Relaxed structures: Fm-3m PbSe(100) on Pbam PbZrO3(001)

4 cells of PbSe(100) on 1 of PbZrO3(001), with [001] along [100]; the film is strained by −4.0% and −4.3% in the plane and +1.1% along its normal. The learned potential PET-MAD placed the film on the substrate, for up to three pairs of terminations. DFT then relaxed up to 6 Å on each side of the interface, with the rest of the substrate held and the rest of the film rigid, and the same atoms of each slab alone.

The interface (72 O, 56 Pb, 32 Se and 24 Zr atoms), relaxed in r2SCAN+rVV10:
184
Lattice="5.8805 0 0 0 11.8044 0 0 0 60.48" pbc="T T F"
Pb 0.816 1.592 6.681
Pb 3.758 4.315 6.68
Pb 1.85 7.668 7.023
O 4.185 7.847 6.984
O 1.24 9.854 6.984
Pb 4.792 10.034 7.017
O 4.606 2.264 7.147
O 1.671 3.641 7.146
O 0.28 0.316 8.573
O 3.228 5.578 8.579
O 0.258 6.092 8.815
O 3.192 11.617 8.811
Zr 4.489 7.271 8.95
Zr 1.544 10.436 8.949
Zr 4.364 1.495 9.084
Zr 1.427 4.406 9.083
O 2.529 8.52 9.089
O 5.467 9.186 9.088
O 2.973 2.888 9.59
O 0.034 3.013 9.588
O 4.12 7.146 11.014
O 1.182 10.557 11.012
O 4.71 1.018 11.093
Pb 1.242 1.542 11.071
Pb 4.179 4.365 11.071
O 1.774 4.884 11.094
Pb 1.685 7.46 11.082
Pb 4.629 10.252 11.084
O 0.182 2.816 12.855
O 3.122 3.086 12.855
O 2.759 8.718 12.855
O 5.699 8.989 12.855
Zr 4.36 1.469 13.12
Zr 1.42 4.433 13.12
Zr 4.46 7.371 13.12
Zr 1.52 10.335 13.12
O 2.94 0 13.301
O 0 5.902 13.301
O 0 0 13.508
O 2.94 5.902 13.508
Pb 1.189 1.45 15.166
O 4.562 1.858 15.166
O 1.622 4.045 15.166
Pb 4.129 4.452 15.166
Pb 1.752 7.352 15.166
O 4.259 7.76 15.166
O 1.319 9.947 15.166
Pb 4.692 10.354 15.166
O 0 0 16.823
O 2.94 5.902 16.823
O 2.94 0 17.03
O 0 5.902 17.03
Zr 4.36 1.469 17.211
Zr 1.42 4.433 17.211
Zr 4.46 7.371 17.211
Zr 1.52 10.335 17.211
O 0.182 2.816 17.476
O 3.122 3.086 17.476
O 2.759 8.718 17.476
O 5.699 8.989 17.476
O 4.705 1.11 19.262
Pb 1.231 1.52 19.262
Pb 4.172 4.382 19.262
O 1.764 4.792 19.262
O 4.116 7.013 19.262
Pb 1.709 7.422 19.262
Pb 4.649 10.284 19.262
O 1.176 10.694 19.262
O 0.182 2.816 21.048
O 3.122 3.086 21.048
O 2.759 8.718 21.048
O 5.699 8.989 21.048
Zr 4.36 1.469 21.313
Zr 1.42 4.433 21.313
Zr 4.46 7.371 21.313
Zr 1.52 10.335 21.313
O 2.94 0 21.494
O 0 5.902 21.494
O 0 0 21.701
O 2.94 5.902 21.701
Pb 1.189 1.45 23.359
O 4.562 1.858 23.359
O 1.622 4.045 23.359
Pb 4.129 4.452 23.359
Pb 1.752 7.352 23.359
O 4.259 7.76 23.359
O 1.319 9.947 23.359
Pb 4.692 10.354 23.359
O 0 0 25.016
O 2.94 5.902 25.016
O 0.007 5.904 25.224
O 2.947 11.803 25.223
Zr 4.362 1.482 25.401
Zr 1.422 4.422 25.401
Zr 4.46 7.365 25.39
Zr 1.52 10.344 25.389
O 0.17 2.826 25.693
O 3.109 3.076 25.694
O 2.77 8.731 25.67
O 5.711 8.975 25.671
O 4.669 1.108 27.458
O 1.73 4.793 27.458
O 4.153 7.068 27.46
Pb 1.654 7.461 27.471
Pb 4.597 10.248 27.473
O 1.215 10.638 27.459
Pb 1.245 1.558 27.57
Pb 4.185 4.349 27.573
O 2.98 2.915 29.238
O 0.042 2.985 29.239
O 2.737 8.687 29.301
O 5.677 9.02 29.3
Zr 4.39 1.406 29.45
Zr 4.417 7.355 29.448
Zr 1.477 10.353 29.449
Zr 1.449 4.499 29.451
O 0.155 6.063 29.6
O 3.097 11.643 29.601
O 0.2 0.185 29.761
O 3.142 5.715 29.759
Pb 1.337 1.344 31.82
Pb 4.277 4.562 31.825
Pb 1.438 7.269 31.989
Pb 4.379 10.441 31.985
Se 4.368 1.569 32.29
Se 1.427 4.334 32.291
Se 4.401 7.459 32.3
Se 1.462 10.252 32.301
Se 1.449 7.357 35.113
Se 4.389 10.354 35.114
Se 1.435 1.45 35.164
Se 4.375 4.455 35.164
Pb 4.375 1.509 35.288
Pb 1.434 4.395 35.288
Pb 4.387 7.386 35.3
Pb 1.446 10.325 35.3
Pb 1.437 1.478 38.336
Se 4.377 1.478 38.336
Se 1.437 4.429 38.336
Pb 4.377 4.429 38.336
Pb 1.437 7.38 38.336
Se 4.377 7.38 38.336
Se 1.437 10.331 38.336
Pb 4.377 10.331 38.336
Se 1.437 1.478 41.441
Pb 4.377 1.478 41.441
Pb 1.437 4.429 41.441
Se 4.377 4.429 41.441
Se 1.437 7.38 41.441
Pb 4.377 7.38 41.441
Pb 1.437 10.331 41.441
Se 4.377 10.331 41.441
Pb 1.437 1.478 44.546
Se 4.377 1.478 44.546
Se 1.437 4.429 44.546
Pb 4.377 4.429 44.546
Pb 1.437 7.38 44.546
Se 4.377 7.38 44.546
Se 1.437 10.331 44.546
Pb 4.377 10.331 44.546
Se 1.437 1.478 47.651
Pb 4.377 1.478 47.651
Pb 1.437 4.429 47.651
Se 4.377 4.429 47.651
Se 1.437 7.38 47.651
Pb 4.377 7.38 47.651
Pb 1.437 10.331 47.651
Se 4.377 10.331 47.651
Pb 1.443 1.474 50.854
Se 4.386 1.472 50.866
Se 1.446 4.423 50.866
Pb 4.384 4.425 50.854
Pb 1.443 7.376 50.854
Se 4.386 7.374 50.866
Se 1.446 10.325 50.866
Pb 4.384 10.327 50.854
Se 1.437 1.478 53.788
Pb 4.373 1.478 53.806
Pb 1.433 4.43 53.806
Se 4.378 4.429 53.788
Se 1.437 7.38 53.788
Pb 4.373 7.381 53.806
Pb 1.433 10.332 53.806
Se 4.378 10.332 53.788

The strained slab of Fm-3m PbSe(100) alone (32 Pb and 32 Se atoms), relaxed in r2SCAN+rVV10:
64
Lattice="5.8805 0 0 0 11.8044 0 0 0 35.84" pbc="T T F"
Se 4.377 1.474 7.112
Se 1.438 4.428 7.111
Se 4.377 7.376 7.111
Se 1.438 10.33 7.111
Pb 1.438 1.477 7.153
Pb 4.379 4.427 7.152
Pb 1.438 7.38 7.152
Pb 4.379 10.328 7.152
Se 1.433 1.479 10.105
Pb 4.374 1.479 10.081
Pb 1.433 4.43 10.08
Se 4.373 4.431 10.104
Se 1.433 7.382 10.104
Pb 4.373 7.382 10.079
Pb 1.434 10.333 10.08
Se 4.374 10.333 10.105
Pb 1.435 1.479 13.263
Se 4.375 1.479 13.263
Se 1.435 4.43 13.263
Pb 4.375 4.43 13.263
Pb 1.435 7.381 13.263
Se 4.375 7.381 13.263
Se 1.435 10.332 13.263
Pb 4.375 10.332 13.263
Se 1.435 1.479 16.368
Pb 4.375 1.479 16.368
Pb 1.435 4.43 16.368
Se 4.375 4.43 16.368
Se 1.435 7.381 16.368
Pb 4.375 7.381 16.368
Pb 1.435 10.332 16.368
Se 4.375 10.332 16.368
Pb 1.435 1.479 19.473
Se 4.375 1.479 19.473
Se 1.435 4.43 19.473
Pb 4.375 4.43 19.473
Pb 1.435 7.381 19.473
Se 4.375 7.381 19.473
Se 1.435 10.332 19.473
Pb 4.375 10.332 19.473
Se 1.435 1.479 22.578
Pb 4.375 1.479 22.578
Pb 1.435 4.43 22.578
Se 4.375 4.43 22.578
Se 1.435 7.381 22.578
Pb 4.375 7.381 22.578
Pb 1.435 10.332 22.578
Se 4.375 10.332 22.578
Pb 1.441 1.475 25.781
Se 4.383 1.473 25.793
Se 1.443 4.424 25.793
Pb 4.381 4.426 25.781
Pb 1.441 7.377 25.781
Se 4.383 7.375 25.793
Se 1.443 10.326 25.793
Pb 4.381 10.328 25.781
Se 1.435 1.479 28.715
Pb 4.37 1.479 28.732
Pb 1.43 4.43 28.732
Se 4.375 4.43 28.715
Se 1.435 7.381 28.715
Pb 4.37 7.381 28.732
Pb 1.43 10.332 28.732
Se 4.375 10.332 28.715

The interface (72 O, 56 Pb, 32 Se and 24 Zr atoms), relaxed in r2SCAN+rVV10:
184
Lattice="5.8805 0 0 0 11.8044 0 0 0 60.48" pbc="T T F"
Pb 1.123 1.361 6.783
Pb 4.069 4.543 6.791
Pb 1.805 7.257 6.799
Pb 4.75 10.448 6.798
O 4.814 0.945 6.922
O 1.878 4.953 6.923
O 3.997 6.843 6.924
O 1.06 10.867 6.923
O 0.334 2.697 8.603
O 3.272 3.201 8.602
O 2.614 8.608 8.603
O 5.556 9.095 8.598
Zr 4.384 1.483 8.889
Zr 1.443 4.419 8.889
Zr 4.435 7.383 8.888
Zr 1.496 10.324 8.889
O 5.875 5.896 8.956
O 2.944 11.802 8.959
O 2.935 5.903 9.427
O 5.878 11.8 9.428
Pb 1.174 1.439 10.963
O 4.551 1.85 10.951
O 1.608 4.05 10.951
Pb 4.113 4.468 10.964
Pb 1.763 7.347 10.965
O 4.275 7.749 10.951
O 1.337 9.956 10.951
Pb 4.701 10.369 10.966
O 0 0 12.615
O 2.94 5.902 12.615
O 2.94 0 12.822
O 0 5.902 12.822
Zr 4.36 1.469 13.003
Zr 1.42 4.433 13.003
Zr 4.46 7.371 13.003
Zr 1.52 10.335 13.003
O 0.182 2.816 13.268
O 3.122 3.086 13.268
O 2.759 8.718 13.268
O 5.699 8.989 13.268
O 4.705 1.11 15.054
Pb 1.231 1.52 15.054
Pb 4.172 4.382 15.054
O 1.764 4.792 15.054
O 4.116 7.013 15.054
Pb 1.709 7.422 15.054
Pb 4.649 10.284 15.054
O 1.176 10.694 15.054
O 0.182 2.816 16.84
O 3.122 3.086 16.84
O 2.759 8.718 16.84
O 5.699 8.989 16.84
Zr 4.36 1.469 17.105
Zr 1.42 4.433 17.105
Zr 4.46 7.371 17.105
Zr 1.52 10.335 17.105
O 2.94 0 17.286
O 0 5.902 17.286
O 0 0 17.493
O 2.94 5.902 17.493
Pb 1.189 1.45 19.15
O 4.562 1.858 19.15
O 1.622 4.045 19.15
Pb 4.129 4.452 19.15
Pb 1.752 7.352 19.15
O 4.259 7.76 19.15
O 1.319 9.947 19.15
Pb 4.692 10.354 19.15
O 0 0 20.808
O 2.94 5.902 20.808
O 2.94 0 21.015
O 0 5.902 21.015
Zr 4.36 1.469 21.196
Zr 1.42 4.433 21.196
Zr 4.46 7.371 21.196
Zr 1.52 10.335 21.196
O 0.182 2.816 21.461
O 3.122 3.086 21.461
O 2.759 8.718 21.461
O 5.699 8.989 21.461
O 4.705 1.11 23.247
Pb 1.231 1.52 23.247
Pb 4.172 4.382 23.247
O 1.764 4.792 23.247
O 4.116 7.013 23.247
Pb 1.709 7.422 23.247
Pb 4.649 10.284 23.247
O 1.176 10.694 23.247
O 0.143 2.85 24.993
O 3.081 3.049 25
O 2.732 8.696 25.061
O 5.675 9.007 25.063
Zr 4.38 1.493 25.292
Zr 1.439 4.414 25.293
Zr 4.463 7.35 25.286
Zr 1.523 10.358 25.287
O 0.052 5.945 25.457
O 3.002 11.756 25.461
O 2.944 5.901 25.707
O 0.008 11.803 25.706
Pb 1.707 7.308 27.271
O 4.314 7.711 27.349
O 1.388 9.99 27.347
Pb 4.641 10.416 27.271
O 4.493 1.809 27.358
O 1.521 4.094 27.359
Pb 1.242 1.428 27.553
Pb 4.192 4.486 27.556
O 2.832 5.993 29.076
O 5.782 11.71 29.073
O 2.79 0.154 29.272
Zr 1.41 4.421 29.348
O 5.716 5.74 29.273
Zr 4.445 7.451 29.34
Zr 1.507 10.262 29.337
Zr 4.349 1.491 29.35
O 0.276 2.683 29.538
O 3.203 3.205 29.522
O 0.104 8.745 29.615
O 3.031 8.945 29.622
Pb 1.382 1.592 31.742
Pb 4.333 4.331 31.819
Pb 1.396 7.523 31.805
Pb 4.333 10.206 31.869
Se 4.394 1.4 32.184
Se 1.45 4.501 32.184
Se 4.363 7.284 32.206
Se 1.416 10.424 32.205
Se 4.373 4.401 35.032
Se 1.427 7.401 35.022
Se 4.366 10.303 35.013
Se 1.433 1.499 35.056
Pb 4.372 1.46 35.188
Pb 1.431 4.441 35.188
Pb 4.367 7.354 35.189
Pb 1.425 10.353 35.19
Pb 1.425 1.476 38.232
Se 4.366 1.476 38.232
Se 1.425 4.427 38.232
Pb 4.366 4.427 38.232
Pb 1.425 7.378 38.232
Se 4.366 7.378 38.232
Se 1.425 10.329 38.232
Pb 4.366 10.329 38.232
Se 1.425 1.476 41.337
Pb 4.366 1.476 41.337
Pb 1.425 4.427 41.337
Se 4.366 4.427 41.337
Se 1.425 7.378 41.337
Pb 4.366 7.378 41.337
Pb 1.425 10.329 41.337
Se 4.366 10.329 41.337
Pb 1.425 1.476 44.442
Se 4.366 1.476 44.442
Se 1.425 4.427 44.442
Pb 4.366 4.427 44.442
Pb 1.425 7.378 44.442
Se 4.366 7.378 44.442
Se 1.425 10.329 44.442
Pb 4.366 10.329 44.442
Se 1.425 1.476 47.547
Pb 4.366 1.476 47.547
Pb 1.425 4.427 47.547
Se 4.366 4.427 47.547
Se 1.425 7.378 47.547
Pb 4.366 7.378 47.547
Pb 1.425 10.329 47.547
Se 4.366 10.329 47.547
Pb 1.432 1.472 50.75
Pb 4.372 4.423 50.75
Pb 1.432 7.374 50.75
Pb 4.372 10.325 50.75
Se 4.374 1.47 50.762
Se 1.434 4.421 50.762
Se 4.374 7.372 50.762
Se 1.434 10.323 50.762
Se 1.426 1.476 53.684
Pb 4.361 1.477 53.702
Pb 1.421 4.428 53.702
Se 4.366 4.428 53.684
Se 1.426 7.379 53.684
Pb 4.361 7.379 53.702
Pb 1.421 10.33 53.702
Se 4.366 10.33 53.684

The interface (72 O, 56 Pb, 32 Se and 24 Zr atoms), relaxed in r2SCAN+rVV10:
184
Lattice="5.8805 0 0 0 11.8044 0 0 0 60.48" pbc="T T F"
O 2.888 8.742 6.649
O 5.832 8.959 6.639
O 0.055 2.835 6.651
O 2.994 3.064 6.653
O 2.938 0.002 6.926
O 5.872 5.895 6.931
Zr 4.312 1.585 6.953
Zr 1.372 4.317 6.955
Zr 4.505 7.492 6.953
Zr 1.564 10.216 6.956
O 2.937 5.903 7.236
O 0.001 11.802 7.236
Pb 4.201 4.589 8.748
Pb 1.255 1.322 8.751
Pb 1.68 7.224 8.76
Pb 4.617 10.495 8.767
O 4.401 1.775 8.893
O 1.453 4.12 8.894
O 4.426 7.681 8.893
O 1.484 10.019 8.895
O 0.002 0 10.49
O 2.937 5.905 10.487
O 5.878 5.901 10.829
O 2.945 11.802 10.826
Zr 4.368 1.481 10.969
Zr 1.427 4.426 10.968
Zr 4.452 7.381 10.969
Zr 1.513 10.328 10.969
O 0.182 2.816 11.226
O 3.122 3.086 11.226
O 2.759 8.718 11.226
O 5.699 8.989 11.226
O 4.705 1.11 13.012
Pb 1.231 1.52 13.012
Pb 4.172 4.382 13.012
O 1.764 4.792 13.012
O 4.116 7.013 13.012
Pb 1.709 7.422 13.012
Pb 4.649 10.284 13.012
O 1.176 10.694 13.012
O 0.182 2.816 14.798
O 3.122 3.086 14.798
O 2.759 8.718 14.798
O 5.699 8.989 14.798
Zr 4.36 1.469 15.063
Zr 1.42 4.433 15.063
Zr 4.46 7.371 15.063
Zr 1.52 10.335 15.063
O 2.94 0 15.244
O 0 5.902 15.244
O 0 0 15.451
O 2.94 5.902 15.451
Pb 1.189 1.45 17.108
O 4.562 1.858 17.108
O 1.622 4.045 17.108
Pb 4.129 4.452 17.108
Pb 1.752 7.352 17.108
O 4.259 7.76 17.108
O 1.319 9.947 17.108
Pb 4.692 10.354 17.108
O 0 0 18.766
O 2.94 5.902 18.766
O 2.94 0 18.973
O 0 5.902 18.973
Zr 4.36 1.469 19.154
Zr 1.42 4.433 19.154
Zr 4.46 7.371 19.154
Zr 1.52 10.335 19.154
O 0.182 2.816 19.419
O 3.122 3.086 19.419
O 2.759 8.718 19.419
O 5.699 8.989 19.419
O 4.705 1.11 21.205
Pb 1.231 1.52 21.205
Pb 4.172 4.382 21.205
O 1.764 4.792 21.205
O 4.116 7.013 21.205
Pb 1.709 7.422 21.205
Pb 4.649 10.284 21.205
O 1.176 10.694 21.205
O 0.182 2.816 22.991
O 3.122 3.086 22.991
O 2.759 8.718 22.991
O 5.699 8.989 22.991
Zr 4.36 1.469 23.256
Zr 1.42 4.433 23.256
Zr 4.46 7.371 23.256
Zr 1.52 10.335 23.256
O 2.94 0 23.437
O 0 5.902 23.437
O 0 0 23.644
O 2.94 5.902 23.644
Pb 1.156 1.454 25.301
O 4.56 1.821 25.304
O 1.618 4.078 25.303
Pb 4.096 4.459 25.3
Pb 1.783 7.358 25.301
O 4.26 7.723 25.304
O 1.322 9.98 25.303
Pb 4.723 10.36 25.3
O 2.94 5.9 26.967
O 0 11.802 26.967
O 5.879 5.902 27.311
O 2.943 11.802 27.311
Zr 4.359 1.515 27.37
Zr 1.419 4.393 27.37
Zr 4.459 7.416 27.37
Zr 1.519 10.295 27.371
O 0.18 2.801 27.541
O 3.116 3.098 27.545
O 2.758 8.703 27.54
O 5.702 9 27.544
Pb 1.249 1.297 29.268
Pb 4.186 4.613 29.269
Pb 1.686 7.198 29.267
Pb 4.629 10.515 29.267
O 4.802 1.079 29.41
O 1.859 4.825 29.41
O 4.016 6.982 29.411
O 1.079 10.727 29.411
Pb 4.41 7.369 32.049
Pb 1.47 10.357 32.049
Pb 4.396 1.467 32.05
Pb 1.456 4.455 32.054
Se 1.427 1.491 32.311
Se 4.368 4.435 32.312
Se 1.496 7.394 32.31
Se 4.436 10.337 32.311
Se 4.388 1.488 35.203
Se 1.447 4.443 35.205
Se 4.413 7.39 35.204
Se 1.472 10.345 35.207
Pb 1.446 1.489 35.315
Pb 4.386 4.442 35.315
Pb 1.473 7.392 35.314
Pb 4.414 10.344 35.315
Se 1.458 1.492 38.386
Pb 4.398 1.492 38.386
Pb 1.458 4.443 38.386
Se 4.398 4.443 38.386
Se 1.458 7.394 38.386
Pb 4.398 7.394 38.386
Pb 1.458 10.345 38.386
Se 4.398 10.345 38.386
Pb 1.458 1.492 41.491
Se 4.398 1.492 41.491
Se 1.458 4.443 41.491
Pb 4.398 4.443 41.491
Pb 1.458 7.394 41.491
Se 4.398 7.394 41.491
Se 1.458 10.345 41.491
Pb 4.398 10.345 41.491
Se 1.458 1.492 44.596
Pb 4.398 1.492 44.596
Pb 1.458 4.443 44.596
Se 4.398 4.443 44.596
Se 1.458 7.394 44.596
Pb 4.398 7.394 44.596
Pb 1.458 10.345 44.596
Se 4.398 10.345 44.596
Pb 1.458 1.492 47.701
Se 4.398 1.492 47.701
Se 1.458 4.443 47.701
Pb 4.398 4.443 47.701
Pb 1.458 7.394 47.701
Se 4.398 7.394 47.701
Se 1.458 10.345 47.701
Pb 4.398 10.345 47.701
Se 1.466 1.486 50.915
Pb 4.404 1.488 50.903
Pb 1.464 4.439 50.903
Se 4.407 4.437 50.915
Se 1.466 7.388 50.915
Pb 4.404 7.39 50.903
Pb 1.464 10.341 50.903
Se 4.407 10.339 50.915
Se 4.398 1.492 53.837
Se 1.458 4.443 53.837
Se 4.398 7.394 53.837
Se 1.458 10.346 53.837
Pb 1.453 1.492 53.855
Pb 4.394 4.444 53.855
Pb 1.453 7.395 53.855
Pb 4.394 10.346 53.855
